Relaxed structures from a DFT study of NO adsorbed on TiN(111), with a full layer of O in the places of the next N, and H on one O in three

They can include metastable forms and reference structures, such as a clean host or a free molecule. Learned potentials proposed many of the starting structures, and made any amorphous part.

A slab (H4N37O25Ti48), relaxed in r2SCAN+rVV10 with the first 48 atoms held:
114
Lattice="10.3475 0 0 -5.1737 8.9612 0 0 0 27" pbc="T T F"
O 1.725 0 5
O 6.898 0 5
O -0.862 1.494 5
O 4.311 1.494 5
O 1.725 2.987 5
O 6.898 2.987 5
O -0.862 4.481 5
O 4.311 4.481 5
O -3.449 5.974 5
O 1.725 5.974 5
O -0.862 7.468 5
O 4.311 7.468 5
Ti 3.449 0 5.95
Ti 8.623 0 5.95
Ti 0.862 1.494 5.95
Ti 6.036 1.494 5.95
Ti -1.725 2.987 5.95
Ti 3.449 2.987 5.95
Ti 0.862 4.481 5.95
Ti 6.036 4.481 5.95
Ti -1.725 5.974 5.95
Ti 3.449 5.974 5.95
Ti -4.311 7.468 5.95
Ti 0.862 7.468 5.95
N 0 0 7.17
N 5.174 0 7.17
N 2.587 1.494 7.17
N 7.761 1.494 7.17
N 0 2.987 7.17
N 5.174 2.987 7.17
N -2.587 4.481 7.17
N 2.587 4.481 7.17
N 0 5.974 7.17
N 5.174 5.974 7.17
N -2.587 7.468 7.17
N 2.587 7.468 7.17
Ti 1.725 0 8.389
Ti 6.898 0 8.389
Ti -0.862 1.494 8.389
Ti 4.311 1.494 8.389
Ti 1.725 2.987 8.389
Ti 6.898 2.987 8.389
Ti -0.862 4.481 8.389
Ti 4.311 4.481 8.389
Ti -3.449 5.974 8.389
Ti 1.725 5.974 8.389
Ti -0.862 7.468 8.389
Ti 4.311 7.468 8.389
N 0.871 1.473 9.601
N 6.046 1.519 9.595
N -1.717 2.995 9.616
N 3.459 2.997 9.609
N 0.852 4.479 9.615
N 6.045 4.495 9.619
N -1.732 5.982 9.619
N 3.429 5.981 9.607
N -4.302 7.465 9.617
N 0.844 7.462 9.611
N -1.729 8.95 9.611
N 3.443 8.955 9.62
Ti 5.191 0.047 10.78
Ti 2.602 1.503 10.796
Ti 7.767 1.52 10.839
Ti 0.032 2.931 10.816
Ti 5.2 3.016 10.848
Ti 2.564 4.489 10.84
Ti 5.124 6.002 10.816
Ti 2.529 7.463 10.827
Ti 5.17 8.935 10.834
Ti -2.548 4.51 10.886
Ti -0.049 5.967 10.882
Ti -2.583 7.431 10.915
N 4.333 1.524 12.044
N -0.834 4.422 12.023
N -0.841 7.529 12.012
N -0.846 1.498 12.058
N 1.706 2.984 12.058
N 6.897 2.991 12.056
N 4.312 4.472 12.054
N 1.711 5.989 12.064
N 6.834 5.995 12.056
N 4.314 7.461 12.07
N -3.449 8.931 12.079
N 1.732 8.944 12.059
Ti 8.703 0.046 13.237
Ti 3.517 0.057 13.228
Ti 0.922 1.416 13.232
Ti 3.354 2.994 13.242
Ti 8.573 3.019 13.208
Ti 6.091 4.544 13.189
Ti 0.827 4.563 13.229
Ti 3.48 5.905 13.24
Ti 0.737 7.442 13.218
Ti 6.112 1.423 13.254
Ti -4.169 7.381 13.551
O 5.21 0.026 14.236
O 2.593 1.503 14.242
O 7.777 1.477 14.23
O 2.568 4.47 14.229
O 5.114 5.921 14.249
O 5.181 8.932 14.245
N -2.353 7.506 14.326
O -0.003 2.973 14.382
O 5.168 2.977 14.35
O 7.731 4.402 14.391
O -0.008 5.966 14.359
O 2.579 7.462 14.356
Ti -1.759 5.854 15.126
H 0.02 2.92 15.344
H 5.166 2.996 15.313
H 2.566 7.47 15.319
O -3.239 7.225 15.406
O -1.464 5.604 16.905
H -1.748 6.18 17.619

A slab (H4N36O24Ti48), relaxed in r2SCAN+rVV10 with the first 48 atoms held:
112
Lattice="10.3475 0 0 -5.1737 8.9612 0 0 0 27" pbc="T T F"
O 1.725 0 5
O 6.898 0 5
O -0.862 1.494 5
O 4.311 1.494 5
O 1.725 2.987 5
O 6.898 2.987 5
O -0.862 4.481 5
O 4.311 4.481 5
O -3.449 5.974 5
O 1.725 5.974 5
O -0.862 7.468 5
O 4.311 7.468 5
Ti 3.449 0 5.95
Ti 8.623 0 5.95
Ti 0.862 1.494 5.95
Ti 6.036 1.494 5.95
Ti -1.725 2.987 5.95
Ti 3.449 2.987 5.95
Ti 0.862 4.481 5.95
Ti 6.036 4.481 5.95
Ti -1.725 5.974 5.95
Ti 3.449 5.974 5.95
Ti -4.311 7.468 5.95
Ti 0.862 7.468 5.95
N 0 0 7.17
N 5.174 0 7.17
N 2.587 1.494 7.17
N 7.761 1.494 7.17
N 0 2.987 7.17
N 5.174 2.987 7.17
N -2.587 4.481 7.17
N 2.587 4.481 7.17
N 0 5.974 7.17
N 5.174 5.974 7.17
N -2.587 7.468 7.17
N 2.587 7.468 7.17
Ti 1.725 0 8.389
Ti 6.898 0 8.389
Ti -0.862 1.494 8.389
Ti 4.311 1.494 8.389
Ti 1.725 2.987 8.389
Ti 6.898 2.987 8.389
Ti -0.862 4.481 8.389
Ti 4.311 4.481 8.389
Ti -3.449 5.974 8.389
Ti 1.725 5.974 8.389
Ti -0.862 7.468 8.389
Ti 4.311 7.468 8.389
N 0.871 1.481 9.6
N 6.042 1.515 9.604
N -1.717 2.994 9.618
N 3.456 2.991 9.619
N 0.855 4.478 9.618
N 6.041 4.487 9.616
N -1.726 5.979 9.612
N 3.43 5.981 9.604
N -4.306 7.465 9.614
N 0.854 7.467 9.618
N -1.723 8.953 9.612
N 3.443 8.959 9.619
Ti 5.194 0.041 10.808
Ti 2.592 1.479 10.831
Ti 7.763 1.515 10.841
Ti 0.031 2.942 10.822
Ti 2.57 4.49 10.845
Ti 5.127 5.978 10.811
Ti -5.164 8.95 10.834
Ti 5.197 3.022 10.854
Ti -2.554 4.516 10.879
Ti -0.045 5.965 10.873
Ti -2.566 7.436 10.886
Ti 2.551 7.468 10.851
N -0.834 4.436 12.034
N 6.87 5.982 12.029
N -0.855 7.495 12.032
N -0.851 1.506 12.068
N 4.314 1.494 12.061
N 1.707 2.985 12.07
N 6.887 2.992 12.069
N 4.316 4.474 12.071
N 1.728 5.986 12.069
N 4.309 7.467 12.064
N -3.44 8.95 12.055
N 1.73 8.955 12.069
Ti 3.475 0.014 13.247
Ti 3.366 2.994 13.247
Ti 8.562 3.036 13.216
Ti 0.855 4.563 13.222
Ti 6.1 4.579 13.211
Ti 0.75 7.463 13.208
Ti 6.019 7.458 13.236
Ti 8.669 0.075 13.252
Ti 0.915 1.413 13.266
Ti 6.075 1.409 13.266
Ti 3.515 5.906 13.269
O 7.764 1.499 14.248
O 2.578 4.479 14.248
O 2.592 1.479 14.255
O 5.192 5.994 14.279
O -5.163 8.948 14.258
O -0.022 8.96 14.268
O 0 2.984 14.376
O 5.175 2.99 14.363
O 7.75 4.477 14.363
O 0.013 5.981 14.367
O 2.579 7.468 14.364
Ti -1.808 6.121 14.636
H 0.004 2.965 15.339
H 5.166 2.988 15.326
H 2.55 7.473 15.326
O -2.121 6.696 16.308
H -2.954 6.758 16.784

A slab (H4N37O25Ti48), relaxed in rev-vdW-DF2 with the first 48 atoms held:
114
Lattice="10.362 0 0 -5.181 8.9737 0 0 0 27.0378" pbc="T T F"
O 1.727 0 5.007
O 6.908 0 5.007
O -0.863 1.496 5.007
O 4.317 1.496 5.007
O 1.727 2.991 5.007
O 6.908 2.991 5.007
O -0.863 4.487 5.007
O 4.317 4.487 5.007
O -3.454 5.982 5.007
O 1.727 5.982 5.007
O -0.863 7.479 5.007
O 4.317 7.479 5.007
Ti 3.454 0 5.958
Ti 8.635 0 5.958
Ti 0.863 1.496 5.958
Ti 6.045 1.496 5.958
Ti -1.727 2.991 5.958
Ti 3.454 2.991 5.958
Ti 0.863 4.487 5.958
Ti 6.045 4.487 5.958
Ti -1.727 5.982 5.958
Ti 3.454 5.982 5.958
Ti -4.317 7.479 5.958
Ti 0.863 7.479 5.958
N 0 0 7.18
N 5.181 0 7.18
N 2.591 1.496 7.18
N 7.772 1.496 7.18
N 0 2.991 7.18
N 5.181 2.991 7.18
N -2.591 4.487 7.18
N 2.591 4.487 7.18
N 0 5.982 7.18
N 5.181 5.982 7.18
N -2.591 7.479 7.18
N 2.591 7.479 7.18
Ti 1.727 0 8.401
Ti 6.908 0 8.401
Ti -0.863 1.496 8.401
Ti 4.317 1.496 8.401
Ti 1.727 2.991 8.401
Ti 6.908 2.991 8.401
Ti -0.863 4.487 8.401
Ti 4.317 4.487 8.401
Ti -3.454 5.982 8.401
Ti 1.727 5.982 8.401
Ti -0.863 7.479 8.401
Ti 4.317 7.479 8.401
N 0.875 1.477 9.617
N 6.05 1.519 9.615
N -1.718 2.996 9.63
N 3.463 2.993 9.631
N 0.857 4.483 9.628
N 6.054 4.497 9.626
N -1.729 5.988 9.626
N 3.432 5.989 9.617
N -4.307 7.476 9.627
N 0.848 7.475 9.627
N -1.73 8.963 9.625
N 3.449 8.969 9.63
Ti 5.194 0.051 10.804
Ti 2.61 1.482 10.849
Ti 0.035 2.94 10.83
Ti 5.13 5.994 10.808
Ti 7.774 1.513 10.852
Ti 5.212 3.032 10.859
Ti -2.55 4.516 10.887
Ti 2.576 4.493 10.855
Ti -0.043 5.963 10.883
Ti -2.567 7.443 10.916
Ti 2.544 7.476 10.857
Ti 5.181 8.952 10.85
N -0.833 4.436 12.042
N 6.856 5.99 12.035
N -0.845 7.526 12.036
N -0.853 1.507 12.077
N 4.334 1.509 12.072
N 1.712 2.988 12.079
N 6.9 2.998 12.078
N 4.328 4.478 12.079
N 1.726 5.992 12.078
N 4.296 7.472 12.074
N -3.444 8.957 12.087
N 1.731 8.961 12.077
Ti 8.578 3.043 13.233
Ti 0.849 4.569 13.239
Ti 6.117 4.577 13.227
Ti 0.753 7.463 13.222
Ti 8.697 0.071 13.278
Ti 0.909 1.429 13.27
Ti 6.07 1.406 13.274
Ti 3.369 2.981 13.27
Ti 3.523 5.919 13.275
Ti -4.259 7.453 13.331
Ti -1.729 8.912 13.338
O 2.599 1.497 14.267
O 7.77 1.488 14.252
O 2.591 4.481 14.252
O 5.189 5.968 14.283
O 0.007 8.958 14.283
O 5.173 8.966 14.269
O -0.006 2.999 14.413
O 5.179 2.985 14.382
O 7.737 4.443 14.38
O 0.055 5.993 14.383
O 2.594 7.476 14.381
N -2.605 7.502 14.467
Ti -1.638 5.828 15.213
H -0.01 2.996 15.389
H 5.185 3.003 15.356
H 2.565 7.475 15.355
O -2.513 7.337 15.878
O -1.23 5.108 16.85
H -1.424 5.42 17.747

A slab (H4N37O25Ti48), relaxed in vdW-DF2 with the first 48 atoms held:
114
Lattice="10.6041 0 0 -5.3021 9.1834 0 0 0 27.6696" pbc="T T F"
O 1.768 0 5.124
O 7.069 0 5.124
O -0.883 1.531 5.124
O 4.418 1.531 5.124
O 1.768 3.061 5.124
O 7.069 3.061 5.124
O -0.883 4.592 5.124
O 4.418 4.592 5.124
O -3.535 6.122 5.124
O 1.768 6.122 5.124
O -0.883 7.653 5.124
O 4.418 7.653 5.124
Ti 3.534 0 6.098
Ti 8.837 0 6.098
Ti 0.883 1.531 6.098
Ti 6.186 1.531 6.098
Ti -1.768 3.061 6.098
Ti 3.534 3.061 6.098
Ti 0.883 4.592 6.098
Ti 6.186 4.592 6.098
Ti -1.768 6.122 6.098
Ti 3.534 6.122 6.098
Ti -4.418 7.653 6.098
Ti 0.883 7.653 6.098
N 0 0 7.348
N 5.302 0 7.348
N 2.651 1.531 7.348
N 7.953 1.531 7.348
N 0 3.061 7.348
N 5.302 3.061 7.348
N -2.651 4.592 7.348
N 2.651 4.592 7.348
N 0 6.122 7.348
N 5.302 6.122 7.348
N -2.651 7.653 7.348
N 2.651 7.653 7.348
Ti 1.768 0 8.597
Ti 7.069 0 8.597
Ti -0.883 1.531 8.597
Ti 4.418 1.531 8.597
Ti 1.768 3.061 8.597
Ti 7.069 3.061 8.597
Ti -0.883 4.592 8.597
Ti 4.418 4.592 8.597
Ti -3.535 6.122 8.597
Ti 1.768 6.122 8.597
Ti -0.883 7.653 8.597
Ti 4.418 7.653 8.597
N 0.898 1.509 9.841
N 6.192 1.558 9.84
N 6.196 4.605 9.849
N -1.771 6.13 9.848
N 3.51 6.131 9.842
N -4.408 7.65 9.849
N 0.866 7.651 9.85
N -1.77 9.171 9.848
N -1.756 3.066 9.853
N 3.545 3.064 9.857
N 0.875 4.585 9.851
N 3.528 9.177 9.857
Ti 5.313 0.064 11.048
Ti 2.686 1.512 11.096
Ti 7.959 1.557 11.1
Ti 0.045 2.992 11.086
Ti 5.345 3.121 11.118
Ti -2.596 4.63 11.146
Ti 2.626 4.598 11.102
Ti -0.058 6.094 11.142
Ti 5.242 6.142 11.052
Ti 2.583 7.65 11.115
Ti 5.3 9.146 11.096
Ti -2.621 7.608 11.198
N 4.444 1.554 12.346
N -0.841 4.521 12.31
N 6.999 6.13 12.305
N 4.384 7.644 12.349
N -0.856 7.717 12.306
N -0.87 1.535 12.358
N 1.756 3.053 12.36
N 7.066 3.071 12.358
N 4.428 4.586 12.36
N 1.762 6.13 12.358
N -3.522 9.163 12.374
N 1.769 9.173 12.358
Ti 8.768 3.129 13.544
Ti 6.28 4.689 13.529
Ti 0.755 7.623 13.523
Ti 8.913 0.08 13.592
Ti 6.209 1.415 13.594
Ti 0.938 1.451 13.574
Ti 3.436 3.044 13.583
Ti 0.862 4.691 13.55
Ti 3.627 6.048 13.596
Ti -4.337 7.622 13.675
Ti -1.777 9.1 13.682
O 2.67 1.526 14.577
O 7.951 1.523 14.551
O 2.652 4.588 14.552
O 5.313 6.109 14.597
O 0.005 9.168 14.597
O 5.296 9.165 14.579
O -0.002 3.063 14.725
O 5.305 3.056 14.693
O 7.935 4.571 14.703
O 0.028 6.131 14.704
O 2.653 7.648 14.692
N -2.656 7.662 14.795
Ti -1.661 5.939 15.599
H -0.004 3.06 15.698
H 5.311 3.079 15.663
H 2.621 7.65 15.663
O -2.549 7.471 16.247
O -1.205 5.146 17.215
H -1.341 5.372 18.145

A slab (H4N37O25Ti48), relaxed in RPBE with the first 48 atoms held:
114
Lattice="10.4686 0 0 -5.2343 9.066 0 0 0 27.3159" pbc="T T F"
O 1.745 0 5.059
O 6.979 0 5.059
O -0.872 1.512 5.059
O 4.361 1.512 5.059
O 1.745 3.022 5.059
O 6.979 3.022 5.059
O -0.872 4.533 5.059
O 4.361 4.533 5.059
O -3.489 6.044 5.059
O 1.745 6.044 5.059
O -0.872 7.555 5.059
O 4.361 7.555 5.059
Ti 3.489 0 6.02
Ti 8.724 0 6.02
Ti 0.872 1.512 6.02
Ti 6.107 1.512 6.02
Ti -1.745 3.022 6.02
Ti 3.489 3.022 6.02
Ti 0.872 4.533 6.02
Ti 6.107 4.533 6.02
Ti -1.745 6.044 6.02
Ti 3.489 6.044 6.02
Ti -4.361 7.555 6.02
Ti 0.872 7.555 6.02
N 0 0 7.254
N 5.234 0 7.254
N 2.617 1.512 7.254
N 7.852 1.512 7.254
N 0 3.022 7.254
N 5.234 3.022 7.254
N -2.617 4.533 7.254
N 2.617 4.533 7.254
N 0 6.044 7.254
N 5.234 6.044 7.254
N -2.617 7.555 7.254
N 2.617 7.555 7.254
Ti 1.745 0 8.487
Ti 6.979 0 8.487
Ti -0.872 1.512 8.487
Ti 4.361 1.512 8.487
Ti 1.745 3.022 8.487
Ti 6.979 3.022 8.487
Ti -0.872 4.533 8.487
Ti 4.361 4.533 8.487
Ti -3.489 6.044 8.487
Ti 1.745 6.044 8.487
Ti -0.872 7.555 8.487
Ti 4.361 7.555 8.487
N 0.885 1.492 9.715
N 6.113 1.536 9.715
N -1.735 3.026 9.73
N 3.5 3.025 9.731
N 0.866 4.528 9.728
N 6.116 4.545 9.725
N -1.747 6.05 9.725
N 3.467 6.052 9.717
N -4.352 7.553 9.725
N 0.857 7.553 9.726
N -1.746 9.055 9.723
N 3.484 9.06 9.731
Ti 5.246 0.054 10.913
Ti 0.039 2.965 10.946
Ti 5.181 6.058 10.917
Ti 2.642 1.496 10.958
Ti 7.854 1.531 10.963
Ti 5.272 3.071 10.977
Ti 2.601 4.54 10.964
Ti -2.571 4.564 11
Ti -0.047 6.021 10.995
Ti -2.593 7.519 11.037
Ti 2.562 7.552 10.975
Ti 5.234 9.039 10.959
N -0.861 1.521 12.204
N 4.381 1.527 12.196
N 1.731 3.019 12.205
N 6.975 3.032 12.207
N -0.838 4.477 12.165
N 4.375 4.526 12.206
N 1.741 6.053 12.206
N 6.925 6.052 12.158
N 4.338 7.549 12.199
N -0.852 7.605 12.16
N -3.478 9.047 12.213
N 1.747 9.053 12.204
Ti 8.797 0.08 13.416
Ti 0.927 1.433 13.398
Ti 6.134 1.406 13.412
Ti 3.393 3.01 13.406
Ti 8.658 3.084 13.369
Ti 0.857 4.63 13.376
Ti 6.19 4.634 13.36
Ti 3.574 5.973 13.414
Ti 0.749 7.537 13.354
Ti -4.297 7.531 13.471
Ti -1.749 9.001 13.478
O 2.626 1.514 14.411
O 7.849 1.5 14.392
O 2.622 4.528 14.392
O 5.245 6.031 14.428
O 0.006 9.051 14.428
O 5.226 9.061 14.413
O 5.232 3.012 14.53
O 7.826 4.498 14.537
O 0.046 6.052 14.539
O 2.627 7.553 14.53
O -0.002 3.025 14.557
N -2.63 7.581 14.623
Ti -1.661 5.901 15.387
H 0.006 3.001 15.529
H 5.236 3.026 15.5
H 2.6 7.551 15.499
O -2.543 7.428 16.04
O -1.271 5.213 17.061
H -1.495 5.588 17.925

A slab (H4N36O24Ti48), relaxed in vdW-DF2 with the first 48 atoms held:
112
Lattice="10.6041 0 0 -5.3021 9.1834 0 0 0 27.6696" pbc="T T F"
O 1.768 0 5.124
O 7.069 0 5.124
O -0.883 1.531 5.124
O 4.418 1.531 5.124
O 1.768 3.061 5.124
O 7.069 3.061 5.124
O -0.883 4.592 5.124
O 4.418 4.592 5.124
O -3.535 6.122 5.124
O 1.768 6.122 5.124
O -0.883 7.653 5.124
O 4.418 7.653 5.124
Ti 3.534 0 6.098
Ti 8.837 0 6.098
Ti 0.883 1.531 6.098
Ti 6.186 1.531 6.098
Ti -1.768 3.061 6.098
Ti 3.534 3.061 6.098
Ti 0.883 4.592 6.098
Ti 6.186 4.592 6.098
Ti -1.768 6.122 6.098
Ti 3.534 6.122 6.098
Ti -4.418 7.653 6.098
Ti 0.883 7.653 6.098
N 0 0 7.348
N 5.302 0 7.348
N 2.651 1.531 7.348
N 7.953 1.531 7.348
N 0 3.061 7.348
N 5.302 3.061 7.348
N -2.651 4.592 7.348
N 2.651 4.592 7.348
N 0 6.122 7.348
N 5.302 6.122 7.348
N -2.651 7.653 7.348
N 2.651 7.653 7.348
Ti 1.768 0 8.597
Ti 7.069 0 8.597
Ti -0.883 1.531 8.597
Ti 4.418 1.531 8.597
Ti 1.768 3.061 8.597
Ti 7.069 3.061 8.597
Ti -0.883 4.592 8.597
Ti 4.418 4.592 8.597
Ti -3.535 6.122 8.597
Ti 1.768 6.122 8.597
Ti -0.883 7.653 8.597
Ti 4.418 7.653 8.597
N 0.893 1.516 9.836
N 6.193 1.556 9.841
N -1.77 6.128 9.847
N 3.511 6.13 9.841
N -4.413 7.649 9.848
N -1.765 9.175 9.847
N -1.758 3.068 9.855
N 3.541 3.066 9.86
N 0.875 4.588 9.855
N 6.189 4.598 9.853
N 0.876 7.652 9.854
N 3.528 9.181 9.859
Ti 5.325 0.055 11.063
Ti 2.663 1.508 11.092
Ti 7.957 1.561 11.1
Ti 0.039 3.002 11.094
Ti 5.334 3.106 11.13
Ti 2.626 4.603 11.104
Ti -0.059 6.109 11.148
Ti 5.243 6.13 11.067
Ti 2.601 7.651 11.127
Ti -5.289 9.163 11.096
Ti -2.608 4.638 11.153
Ti -2.625 7.612 11.171
N -0.846 4.53 12.318
N 7.022 6.129 12.308
N -0.866 7.696 12.309
N -0.87 1.539 12.367
N 4.424 1.532 12.355
N 1.753 3.054 12.369
N 7.062 3.068 12.368
N 4.424 4.588 12.371
N 1.766 6.132 12.368
N 4.414 7.65 12.36
N -3.524 9.168 12.352
N 1.77 9.177 12.37
Ti 8.77 3.126 13.542
Ti 6.274 4.704 13.536
Ti 0.744 7.631 13.536
Ti 8.897 0.083 13.581
Ti 0.95 1.429 13.607
Ti 6.229 1.419 13.614
Ti 3.439 3.06 13.575
Ti 0.863 4.691 13.551
Ti 3.619 6.037 13.617
Ti 6.182 7.629 13.563
Ti -1.737 9.179 13.568
O 2.659 1.507 14.59
O 7.956 1.538 14.579
O 2.641 4.591 14.578
O 5.32 6.143 14.617
O -5.285 9.165 14.593
O -0.025 9.181 14.609
O 0.005 3.05 14.717
O 5.308 3.063 14.701
O -2.645 4.615 14.725
O -0.014 6.128 14.726
O 2.643 7.649 14.701
Ti -1.834 6.235 15.192
H 0.011 3.032 15.687
H 5.293 3.068 15.672
H 2.619 7.662 15.672
O -2.128 6.834 16.9
H -2.853 6.755 17.533

A slab (H4N36O24Ti48), relaxed in RPBE with the first 48 atoms held:
112
Lattice="10.4686 0 0 -5.2343 9.066 0 0 0 27.3159" pbc="T T F"
O 1.745 0 5.059
O 6.979 0 5.059
O -0.872 1.512 5.059
O 4.361 1.512 5.059
O 1.745 3.022 5.059
O 6.979 3.022 5.059
O -0.872 4.533 5.059
O 4.361 4.533 5.059
O -3.489 6.044 5.059
O 1.745 6.044 5.059
O -0.872 7.555 5.059
O 4.361 7.555 5.059
Ti 3.489 0 6.02
Ti 8.724 0 6.02
Ti 0.872 1.512 6.02
Ti 6.107 1.512 6.02
Ti -1.745 3.022 6.02
Ti 3.489 3.022 6.02
Ti 0.872 4.533 6.02
Ti 6.107 4.533 6.02
Ti -1.745 6.044 6.02
Ti 3.489 6.044 6.02
Ti -4.361 7.555 6.02
Ti 0.872 7.555 6.02
N 0 0 7.254
N 5.234 0 7.254
N 2.617 1.512 7.254
N 7.852 1.512 7.254
N 0 3.022 7.254
N 5.234 3.022 7.254
N -2.617 4.533 7.254
N 2.617 4.533 7.254
N 0 6.044 7.254
N 5.234 6.044 7.254
N -2.617 7.555 7.254
N 2.617 7.555 7.254
Ti 1.745 0 8.487
Ti 6.979 0 8.487
Ti -0.872 1.512 8.487
Ti 4.361 1.512 8.487
Ti 1.745 3.022 8.487
Ti 6.979 3.022 8.487
Ti -0.872 4.533 8.487
Ti 4.361 4.533 8.487
Ti -3.489 6.044 8.487
Ti 1.745 6.044 8.487
Ti -0.872 7.555 8.487
Ti 4.361 7.555 8.487
N 0.881 1.499 9.711
N 6.113 1.534 9.716
N -1.737 3.028 9.731
N 3.497 3.027 9.733
N 0.866 4.531 9.731
N 6.11 4.538 9.729
N -1.746 6.049 9.725
N 3.468 6.051 9.716
N -4.358 7.553 9.725
N 0.866 7.555 9.73
N -1.743 9.059 9.723
N 3.483 9.064 9.732
Ti 5.256 0.044 10.93
Ti 5.185 6.049 10.933
Ti 2.622 1.497 10.955
Ti 7.852 1.535 10.966
Ti 0.032 2.975 10.953
Ti 5.26 3.057 10.989
Ti 2.6 4.544 10.969
Ti -2.582 4.572 11.007
Ti -0.049 6.035 11.002
Ti -2.596 7.525 11.017
Ti 2.58 7.554 10.987
Ti -5.224 9.056 10.958
N -0.86 1.524 12.212
N 4.365 1.511 12.201
N 1.728 3.019 12.214
N 6.972 3.03 12.215
N -0.843 4.487 12.172
N 4.369 4.528 12.215
N 1.744 6.055 12.214
N 6.95 6.053 12.165
N -0.865 7.584 12.167
N 4.361 7.554 12.206
N -3.479 9.052 12.195
N 1.749 9.058 12.213
Ti 3.53 0.021 13.381
Ti 8.776 0.083 13.405
Ti 0.939 1.409 13.428
Ti 6.155 1.416 13.425
Ti 3.398 3.028 13.399
Ti 8.663 3.072 13.363
Ti 0.865 4.619 13.37
Ti 6.179 4.649 13.362
Ti 3.56 5.963 13.427
Ti 6.076 7.536 13.375
Ti 0.741 7.551 13.361
O 5.209 -0.001 14.441
O 2.621 1.493 14.426
O 7.854 1.514 14.42
O 2.612 4.531 14.419
O -5.22 9.054 14.429
O 0.005 3.012 14.55
O 5.237 3.022 14.538
O 5.253 6.066 14.451
O 2.613 7.553 14.539
O -2.616 4.542 14.557
O 0.001 6.047 14.558
Ti -1.811 6.161 14.936
H 0.009 2.993 15.519
H 5.22 3.014 15.507
H 2.593 7.562 15.508
O -2.098 6.717 16.651
H -2.905 6.606 17.174
